Relaxed surfaces of CrTc2C2 (P63/mmc)

Miller indices refer to the conventional cell with roughly a = 2.8 Å, c = 15.0 Å. A slab's termination, or an adsorbate's site, needn't be the most stable one. Unless it was free, the lattice is the bulk crystal's, which may come from another functional.

A (10-10) slab (20 C, 10 Cr and 20 Tc atoms), relaxed in r2SCAN:
50
Lattice="2.7854 0 0 0 14.9788 0 0 0 24.8929" pbc="T T F"
Tc 1.393 1.111 7.243
Tc 1.393 6.378 7.243
Cr 1.393 3.745 7.458
C 1.393 9.898 7.463
C 1.393 12.571 7.463
C 0 2.423 7.99
C 0 5.067 7.99
Tc 0 8.599 8.005
Cr 0 11.234 8.046
Tc 0 13.87 8.005
Tc 0 1.078 9.604
Tc 0 6.411 9.604
Cr 0 3.745 9.651
C 0 9.94 9.67
C 0 12.528 9.67
C 1.393 2.431 10.44
C 1.393 5.058 10.44
Tc 1.393 8.566 10.432
Cr 1.393 11.234 10.449
Tc 1.393 13.903 10.432
Tc 1.393 1.075 12.047
Cr 1.393 3.745 12.05
Tc 1.393 6.414 12.047
C 1.393 9.934 12.05
C 1.393 12.534 12.05
C 0 2.444 12.842
C 0 5.045 12.842
Tc 0 8.565 12.846
Cr 0 11.234 12.843
Tc 0 13.904 12.846
Cr 0 3.745 14.444
Tc 0 1.076 14.461
Tc 0 6.413 14.461
C 0 9.921 14.452
C 0 12.547 14.452
C 1.393 2.451 15.223
C 1.393 5.038 15.223
Cr 1.393 11.234 15.242
Tc 1.393 8.567 15.289
Tc 1.393 13.901 15.289
Cr 1.393 3.745 16.847
Tc 1.393 1.109 16.888
Tc 1.393 6.38 16.888
C 1.393 9.912 16.903
C 1.393 12.556 16.903
C 0 2.408 17.43
C 0 5.081 17.43
Cr 0 11.234 17.434
Tc 0 8.601 17.65
Tc 0 13.867 17.65

A (0001) slab (4 C, 2 Cr and 4 Tc atoms), relaxed in r2SCAN:
10
Lattice="2.7854 0 0 -1.3927 2.4122 0 0 0 27.2652" pbc="T T F"
Tc 0 1.608 7.278
C 1.393 0.804 8.556
Cr 0 1.608 9.9
C 1.393 0.804 11.178
Tc 0 1.608 12.572
Tc 1.393 0.804 14.694
C 0 1.608 16.088
Cr 1.393 0.804 17.365
C 0 1.608 18.71
Tc 1.393 0.804 19.987

A (10-11) slab (20 C, 10 Cr and 20 Tc atoms), relaxed in r2SCAN:
50
Lattice="2.7854 0 0 1.3927 15.1718 0 0 0 26.3631" pbc="T T F"
C 1.393 9.559 7.467
Tc 2.785 8.246 7.829
C 1.393 12.217 7.899
Tc 2.785 0.577 8.222
Cr 2.785 10.844 8.256
Tc 2.785 13.446 8.629
Cr 2.785 3.15 8.847
Tc 2.785 5.876 9.033
C 1.393 1.744 9.173
C 1.393 4.397 9.49
C 2.785 9.249 9.635
C 2.785 11.832 10.051
Tc 1.393 7.799 10.203
Tc 1.393 0.166 10.55
Cr 1.393 10.44 10.614
Cr 1.393 2.792 10.996
Tc 1.393 13.08 11.02
Tc 1.393 5.442 11.394
C 2.785 1.378 11.585
C 2.785 3.97 11.975
C 1.393 8.912 12.013
C 1.393 11.474 12.405
Tc 2.785 7.437 12.579
Cr 2.785 10.069 12.993
Tc 1.393 14.953 12.956
Cr 2.785 2.418 13.37
Tc 2.785 12.706 13.407
Tc 2.785 5.05 13.784
C 1.393 1.013 13.958
C 1.393 3.575 14.35
C 2.785 8.517 14.388
C 2.785 11.109 14.778
Tc 1.393 7.045 14.969
Tc 2.785 14.579 15.343
Cr 1.393 9.695 15.367
Cr 1.393 2.047 15.75
Tc 1.393 12.321 15.813
Tc 1.393 4.688 16.16
C 2.785 0.655 16.312
C 2.785 3.238 16.728
C 1.393 8.09 16.873
C 1.393 10.743 17.19
Tc 2.785 6.611 17.33
Cr 2.785 9.337 17.516
Tc 1.393 14.213 17.734
Cr 2.785 1.643 18.107
Tc 2.785 11.91 18.141
C 1.393 0.27 18.464
Tc 2.785 4.241 18.534
C 1.393 2.928 18.897

A (20-21) slab (36 C, 18 Cr and 36 Tc atoms), relaxed in r2SCAN:
90
Lattice="2.7854 0 0 1.3927 30.0545 0 0 0 25.6684" pbc="T T F"
C 1.393 9.735 7.473
C 1.393 12.415 7.694
Tc 1.393 15.946 7.737
Tc 2.785 8.457 7.941
Cr 2.785 11.079 8.162
Cr 1.393 18.567 8.153
Tc 1.393 21.216 8.152
Tc 2.785 13.701 8.328
C 2.785 17.209 8.571
C 1.393 24.709 8.666
C 2.785 19.849 8.786
Tc 2.785 0.861 8.941
C 1.393 27.377 8.883
Tc 2.785 23.373 9.098
Tc 2.785 6.192 9.34
Cr 2.785 3.464 9.369
Cr 2.785 25.997 9.356
Tc 2.785 28.629 9.521
C 2.785 9.602 9.661
C 1.393 2.087 9.805
C 1.393 4.754 9.909
C 2.785 12.207 9.874
Tc 2.785 15.738 10.083
Tc 1.393 8.201 10.345
Cr 2.785 18.394 10.335
Cr 1.393 10.864 10.543
Tc 2.785 21.06 10.503
Tc 1.393 13.527 10.741
C 2.785 24.57 10.869
C 1.393 17.028 11.021
C 2.785 27.156 11.072
C 1.393 19.644 11.226
Tc 1.393 0.626 11.296
Cr 1.393 3.279 11.534
Tc 1.393 23.142 11.517
Tc 1.393 5.949 11.727
Cr 1.393 25.801 11.742
Tc 1.393 28.466 11.939
C 1.393 9.455 12.057
C 2.785 1.909 12.232
C 1.393 12.04 12.25
C 2.785 4.53 12.422
Tc 1.393 15.546 12.518
Tc 2.785 8.029 12.737
Cr 1.393 18.207 12.725
Cr 2.785 10.686 12.943
Tc 1.393 20.864 12.932
Tc 2.785 13.347 13.151
C 1.393 24.363 13.247
C 2.785 16.853 13.419
C 1.393 26.984 13.437
C 2.785 19.438 13.611
Tc 2.785 0.427 13.73
Cr 2.785 3.091 13.926
Tc 2.785 22.944 13.942
Cr 2.785 25.614 14.134
Tc 2.785 5.751 14.152
C 2.785 9.249 14.442
Tc 2.785 28.267 14.372
C 1.393 1.737 14.597
C 2.785 11.865 14.648
C 1.393 4.323 14.799
Tc 2.785 15.366 14.927
Cr 2.785 18.029 15.125
Tc 1.393 7.833 15.166
Cr 1.393 10.499 15.333
Tc 2.785 20.692 15.323
Tc 1.393 13.154 15.585
C 1.393 16.686 15.794
C 2.785 24.139 15.759
C 2.785 26.805 15.863
C 1.393 19.291 16.007
Tc 1.393 0.264 16.148
Cr 1.393 2.896 16.313
Tc 1.393 22.701 16.329
Cr 1.393 25.429 16.299
Tc 1.393 5.52 16.571
Tc 1.393 28.032 16.728
C 2.785 1.516 16.786
C 1.393 9.044 16.883
C 2.785 4.184 17.002
C 1.393 11.683 17.097
Tc 1.393 15.192 17.341
Tc 2.785 7.676 17.516
Cr 2.785 10.326 17.515
Cr 1.393 17.814 17.507
Tc 1.393 20.436 17.727
Tc 2.785 12.947 17.931
C 2.785 16.478 17.975
C 2.785 19.158 18.196

A (10-12) slab (20 C, 10 Cr and 20 Tc atoms), relaxed in r2SCAN with the first 20 atoms held:
50
Lattice="2.7854 0 0 0 15.7365 0 0 0 26.6856" pbc="T T F"
C 0 2.827 11.077
Tc 0 14.296 11.392
Tc 1.393 12 11.497
C 1.393 7.733 11.812
Cr 0 1.099 12.21
Tc 0 6.182 12.157
C 1.393 10.202 12.607
C 1.393 15.355 12.577
Tc 0 3.639 13.028
Cr 0 8.721 12.975
C 1.393 2.087 13.373
Tc 1.393 13.557 13.688
Tc 0 11.261 13.793
C 0 6.994 14.108
Cr 1.393 0.36 14.506
Tc 1.393 5.442 14.453
C 0 9.462 14.903
C 0 14.615 14.873
Tc 1.393 2.899 15.324
Cr 1.393 7.982 15.271
C 1.393 9.029 7.426
Tc 0 7.689 7.592
C 1.393 11.598 8.283
Cr 0 10.197 8.419
Tc 0 5.011 8.477
C 1.393 3.568 8.857
Tc 1.393 15.031 9.147
Tc 0 12.718 9.191
C 0 8.383 9.525
Tc 1.393 6.863 9.871
Cr 1.393 1.834 9.965
C 0 0.389 10.204
C 0 10.893 10.342
Tc 1.393 4.37 10.74
Cr 1.393 9.438 10.682
C 0 1.381 15.696
Tc 0 12.813 15.991
Tc 1.393 10.515 16.123
C 1.393 6.177 16.497
Tc 0 4.656 16.735
Cr 0 15.386 16.728
C 1.393 13.912 17.092
Cr 0 7.318 17.336
C 1.393 8.748 17.285
Tc 0 2.113 17.601
C 1.393 0.637 17.978
Tc 0 9.838 18.341
Tc 1.393 12.134 18.309
Cr 1.393 14.674 18.883
C 0 13.435 19.189

A (10-13) slab (20 C, 10 Cr and 20 Tc atoms), relaxed in r2SCAN:
50
Lattice="2.7854 0 0 1.3927 16.6353 0 0 0 25.9817" pbc="T T F"
C 1.393 10.563 7.471
Cr 2.785 9.298 7.61
C 2.785 7.492 8.251
Tc 1.393 6.001 8.43
Tc 2.785 11.748 8.5
Tc 1.393 14.021 8.76
Tc 1.393 3.219 8.919
C 2.785 1.745 9.105
C 2.785 9.811 9.493
Cr 1.393 8.314 9.66
C 2.785 15.068 9.886
Cr 1.393 16.508 9.939
C 1.393 6.438 10.41
Tc 2.785 4.88 10.552
Tc 1.393 10.776 10.719
Tc 2.785 13.092 10.851
Tc 2.785 2.272 11.076
C 1.393 0.675 11.221
C 1.393 8.804 11.616
Cr 2.785 7.298 11.76
Cr 2.785 15.466 12.051
C 1.393 13.961 12.191
C 2.785 5.434 12.6
Tc 1.393 3.881 12.728
Tc 2.785 9.716 12.909
Tc 1.393 12.012 13.072
Tc 1.393 1.212 13.254
C 1.393 16.294 13.382
C 2.785 7.767 13.791
Cr 1.393 6.261 13.931
Cr 1.393 14.43 14.221
C 2.785 12.924 14.365
C 1.393 4.417 14.76
Tc 2.785 2.821 14.906
Tc 1.393 8.636 15.131
Tc 2.785 10.952 15.263
Tc 2.785 0.213 15.43
C 2.785 15.289 15.572
Cr 2.785 5.22 16.042
C 1.393 6.66 16.096
Cr 2.785 13.413 16.322
C 1.393 11.916 16.489
C 2.785 3.348 16.877
Tc 1.393 1.873 17.063
Tc 2.785 7.707 17.222
Tc 1.393 9.98 17.482
Tc 2.785 15.727 17.551
C 1.393 14.236 17.731
Cr 1.393 12.43 18.371
C 2.785 11.165 18.511

A (20-23) slab (36 C, 18 Cr and 36 Tc atoms), relaxed in r2SCAN with the first 40 atoms held:
90
Lattice="2.7854 0 0 1.3927 30.8192 0 0 0 26.3592" pbc="T T F"
C 2.785 0.869 10.933
Tc 2.785 14.851 11.001
Tc 1.393 4.912 11.082
Tc 2.785 22.509 11.197
Tc 1.393 12.569 11.277
C 1.393 26.552 11.346
C 2.785 3.39 11.542
Cr 2.785 17.445 11.628
Cr 2.785 25.102 11.823
C 1.393 8.338 11.91
C 1.393 15.995 12.105
Tc 1.393 29.978 12.174
Tc 2.785 20.038 12.254
Tc 2.785 6.816 12.369
Tc 2.785 27.696 12.45
C 1.393 10.859 12.519
C 1.393 18.517 12.714
Cr 2.785 1.752 12.8
Cr 2.785 9.41 12.996
C 2.785 23.464 13.082
C 1.393 0.303 13.277
Tc 1.393 14.285 13.346
Tc 2.785 4.345 13.427
Tc 1.393 21.943 13.542
Tc 2.785 12.003 13.622
C 2.785 25.985 13.691
C 1.393 2.824 13.886
Cr 1.393 16.878 13.973
Cr 1.393 24.536 14.168
C 2.785 7.771 14.254
C 2.785 15.429 14.45
Tc 2.785 29.411 14.519
Tc 1.393 19.472 14.599
Tc 1.393 6.25 14.714
Tc 1.393 27.129 14.794
C 2.785 10.293 14.863
Cr 1.393 1.186 15.145
C 2.785 17.95 15.059
Cr 1.393 8.843 15.34
C 1.393 22.898 15.427
C 1.393 9.311 7.439
Tc 2.785 7.983 7.704
C 1.393 11.939 8.101
Cr 2.785 10.546 8.34
C 2.785 24.464 8.616
Tc 1.393 15.442 8.701
Tc 2.785 5.375 8.785
Tc 2.785 13.116 8.926
Tc 1.393 23.129 8.871
C 2.785 27.093 9.248
C 1.393 3.96 9.272
Cr 1.393 17.961 9.515
Cr 1.393 25.689 9.503
C 2.785 8.819 9.579
C 2.785 16.532 9.734
Tc 1.393 20.659 9.919
Tc 2.785 30.575 9.89
Tc 1.393 7.328 10.036
Tc 1.393 28.257 10.082
C 2.785 11.384 10.209
C 2.785 19.151 10.271
Cr 1.393 2.31 10.525
Cr 1.393 9.955 10.654
C 1.393 23.997 10.749
C 1.393 30.577 15.586
Tc 2.785 13.714 15.698
Tc 1.393 3.801 15.751
Tc 2.785 21.363 15.852
Tc 1.393 11.433 16.001
C 1.393 25.45 16.072
C 2.785 2.308 16.211
Cr 2.785 16.333 16.239
Cr 2.785 24.028 16.279
C 1.393 7.144 16.689
C 1.393 14.891 16.714
Tc 2.785 18.853 16.906
Tc 1.393 28.867 16.871
Tc 2.785 5.637 17.047
Tc 2.785 26.551 17.094
C 1.393 9.76 17.298
Cr 2.785 8.338 17.447
C 1.393 17.416 17.408
Cr 2.785 0.613 17.455
C 2.785 30.033 17.704
Tc 2.785 3.172 18.086
Tc 1.393 13.213 18.061
C 1.393 1.836 18.344
Tc 2.785 10.93 18.264
Cr 1.393 15.791 18.442
C 2.785 14.578 18.84

A (20-25) slab (40 C, 20 Cr and 40 Tc atoms), relaxed in r2SCAN with the first 40 atoms held:
100
Lattice="2.7854 0 0 1.3927 32.2943 0 0 0 27.0837" pbc="T T F"
Tc 2.785 2.946 11.648
C 1.393 9.522 11.695
Cr 2.785 16.167 11.77
C 1.393 22.813 11.845
Tc 1.393 27.091 11.834
C 1.393 1.374 11.882
Tc 2.785 29.389 11.893
Cr 2.785 8.019 11.957
C 1.393 14.664 12.032
Tc 2.785 21.241 12.079
Tc 2.785 18.642 12.767
C 1.393 25.219 12.814
Cr 2.785 31.864 12.889
C 2.785 6.215 12.964
Tc 2.785 10.494 12.953
Tc 1.393 12.792 13.012
C 1.393 17.07 13.001
Cr 2.785 23.716 13.076
Tc 1.393 4.643 13.198
C 1.393 30.361 13.151
Tc 1.393 2.045 13.886
C 2.785 8.621 13.933
Cr 1.393 15.267 14.008
C 2.785 0.473 14.119
C 2.785 21.912 14.083
Tc 2.785 26.19 14.072
Tc 1.393 28.488 14.13
Cr 1.393 7.118 14.195
C 2.785 13.763 14.27
Tc 1.393 20.34 14.317
Tc 1.393 17.741 15.004
C 2.785 24.318 15.052
Cr 1.393 30.963 15.127
C 1.393 5.314 15.202
Tc 1.393 9.593 15.191
Tc 2.785 11.891 15.249
C 2.785 16.169 15.238
Cr 1.393 22.815 15.313
Tc 2.785 3.742 15.436
C 2.785 29.46 15.388
C 1.393 10.988 7.479
Tc 2.785 23.061 7.635
C 1.393 24.411 7.565
Cr 2.785 9.734 7.696
Tc 2.785 20.327 8.334
Tc 2.785 12.236 8.436
C 2.785 7.968 8.457
Tc 1.393 14.516 8.571
C 1.393 18.86 8.612
Cr 2.785 25.507 8.636
C 1.393 26.917 8.6
Tc 1.393 6.487 8.747
Tc 1.393 3.747 9.431
C 2.785 10.373 9.539
C 2.785 15.62 9.637
Cr 1.393 17.06 9.576
C 2.785 23.619 9.611
Tc 2.785 27.969 9.584
C 2.785 2.289 9.715
Tc 1.393 30.282 9.707
Cr 1.393 8.884 9.801
Tc 1.393 22.079 9.851
Tc 1.393 19.525 10.545
C 2.785 26.067 10.603
Cr 2.785 0.465 10.703
C 1.393 7.06 10.689
Tc 1.393 11.415 10.704
Tc 2.785 13.729 10.724
C 2.785 17.941 10.795
Cr 1.393 24.593 10.839
C 2.785 31.299 10.839
Tc 2.785 5.511 10.95
Tc 2.785 1.176 16.135
Cr 2.785 14.397 16.173
C 1.393 7.678 16.284
Tc 1.393 25.281 16.343
Cr 2.785 6.225 16.386
C 1.393 12.905 16.431
C 1.393 20.926 16.409
Tc 2.785 27.582 16.375
C 2.785 31.922 16.395
Tc 2.785 19.39 16.535
Tc 2.785 16.79 17.203
Cr 2.785 22.004 17.324
Cr 2.785 30.102 17.286
C 2.785 4.401 17.371
Tc 2.785 8.772 17.361
C 1.393 23.437 17.38
Tc 1.393 11.041 17.513
C 1.393 15.294 17.484
C 1.393 28.614 17.546
Tc 1.393 2.943 17.653
Tc 1.393 0.202 18.339
Cr 1.393 13.536 18.271
C 2.785 12.281 18.482
Tc 2.785 24.451 18.508
Tc 1.393 26.747 18.635
C 1.393 31.014 18.63
Cr 1.393 29.244 19.39
C 2.785 27.987 19.602
